Relaxed structures: RbAgZnS2

One point defect at a time was put into RbAgZnS2: Zn vacancy; S-on-Ag antisite. The perfect cell has 40 atoms. Its lattice was held, and the atoms relaxed.

RbAgZnS2 (Cmme), relaxed in r2SCAN:
{"group": "Cmme", "cell": {"a": 5.896, "b": 13.452, "c": 6.371}, "sites": [["Ag", "4c", 0, 0, 0], ["Rb", "4g", 0, 0.25, 0.7435], ["S", "8m", 0, 0.1026, 0.3037], ["Zn", "4b", 0.25, 0, 0.5]]}

RbAgZnS2 (Cmme), relaxed in r2SCAN+D4:
{"group": "Cmme", "cell": {"a": 5.856, "b": 13.351, "c": 6.324}, "sites": [["Ag", "4c", 0, 0, 0], ["Rb", "4g", 0, 0.25, 0.7476], ["S", "8m", 0, 0.1043, 0.3035], ["Zn", "4b", 0.25, 0, 0.5]]}

A neutral Zn vacancy in RbAgZnS2 (Cmme), 40-atom cell, spin-polarized, relaxed in r2SCAN:
{"group": "C2", "cell": {"a": 14.04, "b": 13.452, "c": 11.793, "beta": 114.84}, "sites": [["Ag", "4c", 0.2482, 0.2535, 0.9982], ["Ag", "4c", 0.2487, 0.2518, 0.7475], ["Ag", "4c", 0.2493, 0.249, 0.2502], ["Ag", "4c", 0.2497, 0.7457, 0.5004], ["Rb", "4c", 0.1173, 0.0102, 0.6766], ["Rb", "4c", 0.1215, 0.4896, 0.4443], ["Rb", "4c", 0.1228, 0.5018, 0.9407], ["Rb", "4c", 0.1272, 0.999, 0.1821], ["S", "4c", 0.097, 0.8518, 0.9218], ["S", "4c", 0.0974, 0.6486, 0.6743], ["S", "4c", 0.0981, 0.351, 0.1756], ["S", "4c", 0.0985, 0.1494, 0.9228], ["S", "4c", 0.0999, 0.6481, 0.1756], ["S", "4c", 0.1004, 0.8518, 0.4256], ["S", "4c", 0.1075, 0.3614, 0.6956], ["S", "4c", 0.1081, 0.1374, 0.4119], ["Zn", "2a", 0, 0.25, 0], ["Zn", "2a", 0, 0.7495, 0], ["Zn", "2b", 0, 0.7509, 0.5], ["Zn", "4c", 0.0006, 0.2497, 0.2649], ["Zn", "4c", 0.0016, 0.7501, 0.2515]]}

A neutral Zn vacancy in RbAgZnS2 (Cmme), 40-atom cell, spin-polarized, relaxed in PBEsol:
{"group": "C2", "cell": {"a": 13.899, "b": 13.231, "c": 11.689, "beta": 114.88}, "sites": [["Ag", "4c", 0.2484, 0.2532, 0.9983], ["Ag", "4c", 0.2488, 0.2522, 0.748], ["Ag", "4c", 0.2495, 0.2492, 0.2501], ["Ag", "4c", 0.25, 0.7454, 0.4999], ["Rb", "4c", 0.1169, 0.0103, 0.6765], ["Rb", "4c", 0.1209, 0.4891, 0.4443], ["Rb", "4c", 0.1224, 0.5015, 0.9407], ["Rb", "4c", 0.127, 0.9995, 0.182], ["S", "4c", 0.0976, 0.8532, 0.922], ["S", "4c", 0.0981, 0.6471, 0.675], ["S", "4c", 0.0985, 0.3521, 0.1762], ["S", "4c", 0.0988, 0.1482, 0.9224], ["S", "4c", 0.101, 0.6466, 0.1759], ["S", "4c", 0.1015, 0.8531, 0.4263], ["S", "4c", 0.1082, 0.1357, 0.413], ["S", "4c", 0.1082, 0.3635, 0.6957], ["Zn", "2a", 0, 0.2499, 0], ["Zn", "2a", 0, 0.7495, 0], ["Zn", "2b", 0, 0.7508, 0.5], ["Zn", "4c", 0.0005, 0.2499, 0.2653], ["Zn", "4c", 0.0021, 0.75, 0.2518]]}

A neutral Zn vacancy in RbAgZnS2 (Cmme), 40-atom cell, spin-polarized, relaxed in r2SCAN+D4:
{"group": "C2", "cell": {"a": 13.938, "b": 13.351, "c": 11.712, "beta": 114.84}, "sites": [["Ag", "4c", 0.2482, 0.7514, 0.7467], ["Ag", "4c", 0.2482, 0.7534, 0.998], ["Ag", "4c", 0.2492, 0.7493, 0.2503], ["Ag", "4c", 0.2495, 0.746, 0.4999], ["Rb", "4c", 0.1192, 0.509, 0.6781], ["Rb", "4c", 0.1229, 0.9907, 0.4442], ["Rb", "4c", 0.1251, 0.0016, 0.9421], ["Rb", "4c", 0.1289, 0.4991, 0.1831], ["S", "4c", 0.097, 0.3536, 0.9217], ["S", "4c", 0.0977, 0.147, 0.6746], ["S", "4c", 0.0979, 0.8525, 0.176], ["S", "4c", 0.0984, 0.6479, 0.9223], ["S", "4c", 0.1001, 0.1465, 0.1756], ["S", "4c", 0.1007, 0.3532, 0.4259], ["S", "4c", 0.1074, 0.863, 0.6938], ["S", "4c", 0.1076, 0.6358, 0.4135], ["Zn", "2a", 0, 0.2496, 0], ["Zn", "2a", 0, 0.75, 0], ["Zn", "2b", 0, 0.2508, 0.5], ["Zn", "4c", 0.0004, 0.7497, 0.2664], ["Zn", "4c", 0.0017, 0.25, 0.2515]]}

A neutral S-on-Ag antisite in RbAgZnS2 (Cmme), 40-atom cell, relaxed in r2SCAN:
40
Lattice="2.9484 6.7262 -6.3706 2.9484 -6.7262 -6.3706 -11.7929 0 0.0002" pbc="T T T"
Ag 2.937 -0.003 -12.723
S 2.941 -1.376 -10.801
S -0.016 1.333 -10.771
S -5.89 1.344 -10.75
S -2.952 -1.458 -10.648
Zn -4.407 -0.062 -9.508
Zn -1.507 -0.059 -9.511
Zn -7.378 0.001 -9.52
Zn 1.477 0.002 -9.525
S -5.958 -1.425 -8.269
S 2.945 1.421 -8.298
S 0.048 -1.389 -8.248
S -2.958 1.385 -8.249
Rb 2.926 -3.347 -7.977
Rb -0.045 3.344 -7.99
Rb -2.943 -3.351 -7.937
Rb -5.874 3.557 -7.833
Ag -8.619 -6.682 -6.36
Ag -3.181 -6.714 -6.369
Ag -5.887 -0.017 -6.368
Ag 2.943 0 -6.396
Ag -2.952 0.013 -6.321
Ag -0.017 0.018 -6.345
Rb -8.807 3.467 -4.781
Rb -5.912 -3.535 -4.743
Rb -0.005 -3.399 -4.725
Rb -2.998 3.404 -4.684
S -8.862 -1.456 -4.509
S -5.892 1.384 -4.453
S -2.941 -1.379 -4.397
S -0.014 1.419 -4.429
Zn -7.347 -0.086 -3.345
Zn 1.445 -0.064 -3.331
Zn -4.421 0.013 -3.172
Zn -1.487 0.029 -3.16
S -8.839 1.346 -2.085
S -5.919 -1.342 -1.952
S 0.015 -1.321 -1.935
S -2.962 1.39 -1.898
S -8.844 0.26 -0.258

A neutral S-on-Ag antisite in RbAgZnS2 (Cmme), 40-atom cell, relaxed in PBEsol:
40
Lattice="2.923 6.6157 -6.3047 2.923 -6.6157 -6.3047 -11.6887 0 0.0015" pbc="T T T"
Ag 2.914 0.001 -12.597
S 2.918 -1.372 -10.703
S -5.838 1.344 -10.657
S -0.016 1.331 -10.678
S -2.928 -1.392 -10.592
Zn -7.313 0.002 -9.425
Zn -4.378 -0.03 -9.389
Zn -1.484 -0.03 -9.396
Zn 1.465 0 -9.432
S -5.89 -1.411 -8.175
S 0.034 -1.386 -8.164
S -2.929 1.397 -8.153
S 2.918 1.412 -8.205
Rb -2.921 -3.297 -7.896
Rb 2.908 -3.299 -7.913
Rb -0.037 3.3 -7.923
Rb -5.825 3.499 -7.788
Ag -8.549 -6.588 -6.29
Ag -5.842 -0.01 -6.297
Ag -2.925 0.014 -6.261
Ag -0.01 0.014 -6.283
Ag 2.917 0.001 -6.329
Rb -5.864 -3.499 -4.735
Rb 0.002 -3.325 -4.669
Rb -8.742 3.369 -4.698
Rb -2.957 3.339 -4.644
S -8.78 -1.434 -4.464
S -2.917 -1.381 -4.373
S -5.835 1.394 -4.417
S -0.019 1.415 -4.4
Zn -7.297 -0.046 -3.274
Zn 1.449 -0.029 -3.263
Zn -4.384 0.011 -3.151
Zn -1.472 0.024 -3.14
S -8.762 1.325 -1.997
S -5.863 -1.34 -1.926
S 0.012 -1.319 -1.908
S -2.935 1.384 -1.876
S -8.768 0.108 -0.126
Ag -6.068 0.002 -0.001

A neutral S-on-Ag antisite in RbAgZnS2 (Cmme), 40-atom cell, relaxed in r2SCAN+D4:
40
Lattice="2.9279 6.6757 -6.3238 2.9279 -6.6757 -6.3238 -11.7117 0 0" pbc="T T T"
Ag 2.918 -0.002 -12.63
S 2.921 -1.387 -10.721
S -0.008 1.348 -10.692
S -5.857 1.357 -10.672
S -2.931 -1.454 -10.58
Zn 1.469 0.002 -9.451
Zn -4.379 -0.055 -9.44
Zn -1.494 -0.05 -9.443
Zn -7.328 -0.001 -9.446
S -5.913 -1.437 -8.208
S 0.044 -1.4 -8.188
S -2.939 1.403 -8.193
S 2.926 1.431 -8.228
Rb -2.927 -3.327 -7.861
Rb 2.909 -3.331 -7.892
Rb -0.038 3.326 -7.91
Rb -5.837 3.519 -7.758
Ag -3.147 -6.664 -6.321
Ag -8.572 -6.635 -6.312
Ag -5.847 -0.016 -6.322
Ag -2.932 0.015 -6.282
Ag -0.017 0.018 -6.3
Ag 2.923 -0.004 -6.343
Rb -8.751 3.427 -4.769
Rb -5.867 -3.493 -4.736
Rb -0.009 -3.371 -4.715
Rb -2.971 3.377 -4.679
S -8.8 -1.471 -4.471
S -2.923 -1.39 -4.374
S -5.853 1.398 -4.422
S -0.013 1.431 -4.398
Zn -7.299 -0.082 -3.315
Zn 1.436 -0.063 -3.302
Zn -4.39 0.014 -3.153
Zn -1.479 0.029 -3.143
S -8.78 1.35 -2.061
S -5.872 -1.354 -1.936
S 0.007 -1.334 -1.921
S -2.942 1.401 -1.885
S -8.785 0.24 -0.237
